Relaxed structures: Sr2Ag2ZrS5

Films of Sr2Ag2ZrS5 with (010) faces were cut to different thicknesses. Each has the bulk's composition, and bare surfaces. Indices refer to the conventional cell of the ordered crystal (C2/m). The in-plane lattice was held at the bulk's, and all atoms relaxed.

Sr2Ag2ZrS5 (C2/m), relaxed in optB88-vdW (CP2K):
{"group": "C2/m", "cell": {"a": 12.997, "b": 3.909, "c": 10.404, "beta": 120.13}, "sites": [["Ag", "4i", 0.1506, 0.5, 0.4132], ["S", "2d", 0, 0.5, 0.5], ["S", "4i", 0.108, 0.5, 0.9436], ["S", "4i", 0.1725, 0, 0.2663], ["Sr", "4i", 0.1527, 0, 0.7422], ["Zr", "2a", 0, 0, 0]]}

The (010) surface of Sr2Ag2ZrS5 (C2/m), 3.9 Å film, relaxed in HSE06 (our DFT code):
20
Lattice="11.8503 0.1229 0 -3.2267 9.7588 0 0 0 14.9272" pbc="T T F"
S 5.623 3.698 5.903
S 3 6.184 5.903
S 1.64 1.186 6.139
S -1.613 4.879 6.124
S 6.984 8.696 6.139
Sr 1.118 3.981 6.267
Sr 7.506 5.901 6.267
Ag 6.105 1.888 7.309
Ag 2.519 7.993 7.309
Zr 0 0 7.392
Zr 4.312 4.941 7.536
Ag 10.057 3.175 7.618
Ag -1.434 6.706 7.618
Sr 3.194 0.96 8.66
Sr 5.43 8.922 8.66
S 5.925 0.061 8.803
S 2.672 3.755 8.788
S 5.952 6.127 8.788
S 10.539 1.366 9.024
S -1.915 8.516 9.024

The (010) surface of Sr2Ag2ZrS5 (C2/m), 3.9 Å film, relaxed in PBEsol (our DFT code):
20
Lattice="11.7205 -0.0002 0 -3.2911 9.5767 0 0 0 14.9272" pbc="T T F"
S 5.454 3.494 6.009
S -1.646 4.788 5.963
S 2.976 6.083 6.009
S 1.684 1.157 6.056
S 6.745 8.42 6.056
Sr 1.078 3.904 6.321
Sr 7.351 5.673 6.321
Zr 0 0 7.269
Ag 6.002 1.79 7.467
Ag 9.933 2.998 7.46
Ag -1.504 6.578 7.46
Ag 2.428 7.787 7.467
Zr 4.215 4.788 7.658
Sr 3.137 0.884 8.606
Sr 5.293 8.692 8.606
S 10.481 1.294 8.918
S 2.53 3.632 8.871
S 5.899 5.945 8.871
S -2.052 8.282 8.918
S 5.86 0 8.964

The (010) surface of Sr2Ag2ZrS5 (C2/m), 3.9 Å film, relaxed in r2SCAN (our DFT code):
20
Lattice="11.863 0.0482 0 -3.2916 9.7479 0 0 0 14.9272" pbc="T T F"
S 5.575 3.61 5.991
S -1.646 4.874 6.003
S 2.997 6.186 5.991
S 1.669 1.185 6.075
S 6.903 8.612 6.075
Sr 1.096 3.974 6.3
Sr 7.475 5.822 6.3
Zr 0 0 7.304
Ag 6.104 1.844 7.426
Ag 2.467 7.952 7.426
Ag 10.044 3.103 7.501
Ag -1.473 6.694 7.501
Zr 4.286 4.898 7.623
Sr 3.19 0.924 8.627
Sr 5.382 8.872 8.627
S 5.932 0.024 8.924
S 10.574 1.336 8.936
S 2.617 3.713 8.852
S 5.954 6.083 8.852
S -2.002 8.46 8.936

The (010) surface of Sr2Ag2ZrS5 (C2/m), 3.9 Å film, relaxed in optB88-vdW (CP2K):
20
Lattice="11.8945 -0.0362 0 -3.3706 9.8444 0 0 0 14.9272" pbc="T T F"
S 1.693 1.197 6.041
S 5.535 3.617 6.005
S -1.685 4.922 5.955
S 2.989 6.191 6.005
S 6.831 8.611 6.041
Sr 1.058 3.981 6.324
Sr 7.465 5.827 6.324
Zr 0 0 7.261
Ag 6.169 1.835 7.45
Ag 2.355 7.973 7.45
Ag 9.987 3.033 7.477
Ag -1.464 6.775 7.477
Zr 4.262 4.904 7.666
Sr 3.204 0.923 8.603
Sr 5.32 8.886 8.603
S 10.621 1.251 8.922
S 2.569 3.707 8.886
S 5.955 6.101 8.886
S -2.097 8.557 8.922
S 5.947 -0.018 8.973

The (010) surface of Sr2Ag2ZrS5 (C2/m), 5.8 Å film, relaxed in HSE06 (our DFT code):
30
Lattice="11.8503 0.1229 0 -3.2267 9.7588 0 0 0 16.8543" pbc="T T F"
S 5.636 3.163 5.884
S 2.987 6.719 5.884
S -1.613 4.879 6.148
Sr 3.606 0.972 6.539
Sr 5.017 8.91 6.539
S 0.872 1.556 6.621
S 7.751 8.326 6.621
Zr 4.312 4.941 6.747
Ag 9.274 3.012 6.948
Ag -0.65 6.87 6.948
Zr 0 0 8.427
S 5.925 0.061 8.427
S 9.316 1.121 8.427
Ag 6.325 2.616 8.427
S 3.116 3.61 8.427
Sr 0.191 3.733 8.427
Sr 8.433 6.149 8.427
S 5.507 6.271 8.427
Ag 2.299 7.266 8.427
S -0.693 8.76 8.427
Ag 9.274 3.012 9.906
Ag -0.65 6.87 9.906
Zr 4.312 4.941 10.108
S 0.872 1.556 10.233
S 7.751 8.326 10.233
Sr 3.606 0.972 10.315
Sr 5.017 8.91 10.315
S -1.613 4.879 10.707
S 5.636 3.163 10.97
S 2.987 6.719 10.97

The (010) surface of Sr2Ag2ZrS5 (C2/m), 5.8 Å film, relaxed in PBEsol (our DFT code):
30
Lattice="11.7205 -0.0002 0 -3.2911 9.5767 0 0 0 16.8543" pbc="T T F"
S 5.697 3.077 5.995
S 2.733 6.5 5.995
S -1.646 4.788 6.092
Sr 3.637 0.89 6.564
S 0.915 1.509 6.624
S 7.514 8.067 6.624
Sr 4.792 8.686 6.564
Zr 4.215 4.788 6.811
Ag 8.981 2.947 7.019
Ag -0.552 6.629 7.019
Zr 0 0 8.427
S 5.86 0 8.427
S 9.225 1.031 8.427
Ag 6.311 2.591 8.427
S 3.067 3.349 8.427
Sr 0.141 3.639 8.427
Sr 8.288 5.938 8.427
S 5.363 6.228 8.427
Ag 2.119 6.985 8.427
S -0.795 8.545 8.427
Ag 8.981 2.947 9.836
Ag -0.552 6.629 9.836
Zr 4.215 4.788 10.043
S 0.915 1.509 10.231
S 7.514 8.067 10.231
Sr 3.637 0.89 10.29
Sr 4.792 8.686 10.29
S -1.646 4.788 10.763
S 5.697 3.077 10.86
S 2.733 6.5 10.86

The (010) surface of Sr2Ag2ZrS5 (C2/m), 5.8 Å film, relaxed in r2SCAN (our DFT code):
30
Lattice="11.863 0.0482 0 -3.2916 9.7479 0 0 0 16.8543" pbc="T T F"
S 5.703 3.154 5.92
S 2.869 6.643 5.92
S -1.646 4.874 6.119
Sr 3.644 0.945 6.538
Sr 4.927 8.852 6.538
S 0.893 1.547 6.612
S 7.678 8.249 6.612
Zr 4.286 4.898 6.757
Ag 9.181 3.003 7.001
Ag -0.609 6.793 7.001
Zr 0 0 8.427
S 5.932 0.024 8.427
S 9.33 1.066 8.427
Ag 6.458 2.599 8.427
S 3.125 3.515 8.427
Sr 0.177 3.713 8.427
Sr 8.395 6.083 8.427
S 5.446 6.281 8.427
Ag 2.113 7.197 8.427
S -0.759 8.731 8.427
Ag 9.181 3.003 9.853
Ag -0.609 6.793 9.853
Zr 4.286 4.898 10.098
S 0.893 1.547 10.242
S 7.678 8.249 10.242
Sr 3.644 0.945 10.317
Sr 4.927 8.852 10.317
S -1.646 4.874 10.736
S 5.703 3.154 10.934
S 2.869 6.643 10.934

The (010) surface of Sr2Ag2ZrS5 (C2/m), 5.8 Å film, relaxed in optB88-vdW (CP2K):
30
Lattice="11.8945 -0.0362 0 -3.3706 9.8444 0 0 0 16.8543" pbc="T T F"
S 5.689 3.146 5.898
S 2.835 6.662 5.898
S -1.685 4.922 6.133
Sr 3.64 0.905 6.516
Sr 4.883 8.904 6.516
S 0.895 1.54 6.595
S 7.629 8.268 6.595
Zr 4.262 4.904 6.765
Ag 8.997 2.986 6.967
Ag -0.473 6.822 6.967
Zr 0 0 8.427
S 5.947 -0.018 8.427
S 9.383 1.016 8.427
Ag 6.353 2.63 8.427
S 3.062 3.508 8.427
Sr 0.066 3.684 8.427
Sr 8.457 6.125 8.427
S 5.462 6.301 8.427
Ag 2.17 7.178 8.427
S -0.859 8.792 8.427
Ag 8.997 2.986 9.888
Ag -0.473 6.822 9.888
Zr 4.262 4.904 10.089
Sr 3.64 0.905 10.338
S 0.895 1.54 10.26
S 7.629 8.268 10.26
Sr 4.883 8.904 10.338
S -1.685 4.922 10.721
S 5.689 3.146 10.956
S 2.835 6.662 10.956

The (010) surface of Sr2Ag2ZrS5 (C2/m), 7.7 Å film, relaxed in HSE06 (our DFT code):
40
Lattice="11.8503 0.1229 0 -3.2267 9.7588 0 0 0 18.7815" pbc="T T F"
S -1.613 4.879 6.027
S 5.971 3.643 6.155
S 2.653 6.239 6.155
S 0.926 1.666 6.377
S 7.697 8.215 6.377
Sr 3.794 1.173 6.844
Sr 4.83 8.709 6.844
Ag 9.661 2.917 6.989
Ag -1.038 6.964 6.989
Zr 4.312 4.941 7.298
Zr 0 0 7.829
Sr 0.578 4.174 7.949
Sr 8.046 5.708 7.949
Ag 6.81 2.459 8.262
Ag 1.813 7.423 8.262
S 9.444 1.035 8.407
S -0.82 8.847 8.407
S 5.925 0.061 8.56
S 3.417 3.314 8.801
S 5.207 6.568 8.801
S 0.895 1.627 9.98
S 7.729 8.255 9.98
S -1.613 4.879 10.221
S 6.718 4.029 10.375
S 1.905 5.853 10.375
Ag 9.352 2.605 10.519
Ag -0.728 7.277 10.519
Sr 3.734 0.767 10.832
Sr 4.89 9.114 10.832
Zr 4.312 4.941 10.952
Zr 0 0 11.484
Ag 6.501 2.146 11.792
Ag 2.123 7.735 11.792
Sr 0.518 3.768 11.937
Sr 8.106 6.114 11.937
S 3.385 3.274 12.404
S 5.238 6.607 12.404
S 10.191 1.421 12.627
S -1.567 8.461 12.627
S 5.925 0.061 12.755

The (010) surface of Sr2Ag2ZrS5 (C2/m), 7.7 Å film, relaxed in PBEsol (our DFT code):
40
Lattice="11.7205 -0.0002 0 -3.2911 9.5767 0 0 0 18.7815" pbc="T T F"
S -1.646 4.788 6.064
S 5.905 3.491 6.255
S 2.525 6.085 6.255
S 0.973 1.638 6.359
S 7.456 7.939 6.359
Sr 3.813 1.113 6.851
Sr 4.617 8.464 6.851
Ag 9.485 2.807 7.166
Ag -1.056 6.769 7.166
Zr 4.215 4.788 7.377
Zr 0 0 7.81
Sr 0.565 4.063 7.963
Sr 7.864 5.514 7.963
Ag 6.814 2.319 8.299
Ag 1.615 7.258 8.299
S 9.328 0.871 8.448
S -0.898 8.706 8.448
S 5.86 0 8.619
S 3.364 3.15 8.869
S 5.065 6.426 8.869
S 0.851 1.638 9.913
S 7.579 7.938 9.913
S -1.646 4.788 10.163
S 6.607 3.917 10.333
S 1.822 5.659 10.333
Ag 9.121 2.469 10.482
Ag -0.692 7.107 10.482
Sr 3.65 0.726 10.819
Sr 4.78 8.851 10.819
Zr 4.215 4.788 10.971
Zr 0 0 11.404
Ag 6.45 1.981 11.615
Ag 1.979 7.596 11.615
Sr 0.402 3.676 11.931
Sr 8.028 5.901 11.931
S 3.242 3.151 12.422
S 5.188 6.426 12.422
S 10.03 1.297 12.527
S -1.601 8.28 12.527
S 5.86 0 12.717

The (010) surface of Sr2Ag2ZrS5 (C2/m), 7.7 Å film, relaxed in r2SCAN (our DFT code):
40
Lattice="11.863 0.0482 0 -3.2916 9.7479 0 0 0 18.7815" pbc="T T F"
S -1.646 4.874 6.08
S 5.993 3.621 6.197
S 2.579 6.176 6.197
S 0.94 1.664 6.342
S 7.632 8.132 6.342
Sr 3.824 1.155 6.798
Sr 4.747 8.641 6.798
Ag 9.6 2.899 7.132
Ag -1.029 6.897 7.132
Zr 4.286 4.898 7.32
Zr 0 0 7.797
Sr 0.58 4.128 7.974
Sr 7.992 5.669 7.974
Ag 6.873 2.409 8.296
Ag 1.699 7.387 8.296
S 9.447 0.927 8.408
S -0.876 8.87 8.408
S 5.932 0.024 8.523
S 3.432 3.243 8.817
S 5.14 6.553 8.817
S 0.854 1.655 9.964
S 7.717 8.141 9.964
S -1.646 4.874 10.259
S 6.701 4.02 10.373
S 1.87 5.776 10.373
Ag 9.276 2.538 10.486
Ag -0.705 7.259 10.486
Sr 3.706 0.77 10.808
Sr 4.866 9.026 10.808
Zr 4.286 4.898 10.985
Zr 0 0 11.462
Ag 6.549 2.047 11.65
Ag 2.023 7.749 11.65
Sr 0.462 3.743 11.984
Sr 8.11 6.053 11.984
S 3.346 3.234 12.439
S 5.225 6.562 12.439
S 10.156 1.326 12.585
S -1.584 8.47 12.585
S 5.932 0.024 12.701

The (010) surface of Sr2Ag2ZrS5 (C2/m), 7.7 Å film, relaxed in optB88-vdW (CP2K):
40
Lattice="11.8945 -0.0362 0 -3.3706 9.8444 0 0 0 18.7815" pbc="T T F"
S -1.685 4.922 6.044
S 5.987 3.65 6.172
S 2.536 6.158 6.172
S 0.938 1.684 6.308
S 7.586 8.125 6.308
Sr 3.835 1.159 6.769
Sr 4.689 8.649 6.769
Ag 9.567 2.837 7.117
Ag -1.043 6.971 7.117
Zr 4.262 4.904 7.33
Zr 0 0 7.764
Sr 0.541 4.142 7.956
Sr 7.983 5.666 7.956
Ag 6.83 2.416 8.314
Ag 1.694 7.392 8.314
S 9.48 0.808 8.401
S -0.956 9 8.401
S 5.947 -0.018 8.516
S 3.41 3.226 8.825
S 5.114 6.583 8.825
S 0.852 1.679 9.956
S 7.672 8.13 9.956
S -1.685 4.922 10.266
S 6.676 4.06 10.381
S 1.847 5.748 10.381
Ag 9.326 2.452 10.468
Ag -0.802 7.356 10.468
Sr 3.721 0.762 10.826
Sr 4.803 9.046 10.826
Zr 4.262 4.904 11.018
Zr 0 0 11.452
Ag 6.59 2.03 11.664
Ag 1.934 7.778 11.664
Sr 0.427 3.745 12.013
Sr 8.097 6.063 12.013
S 3.324 3.221 12.473
S 5.2 6.588 12.473
S 10.169 1.217 12.609
S -1.645 8.591 12.609
S 5.947 -0.018 12.737
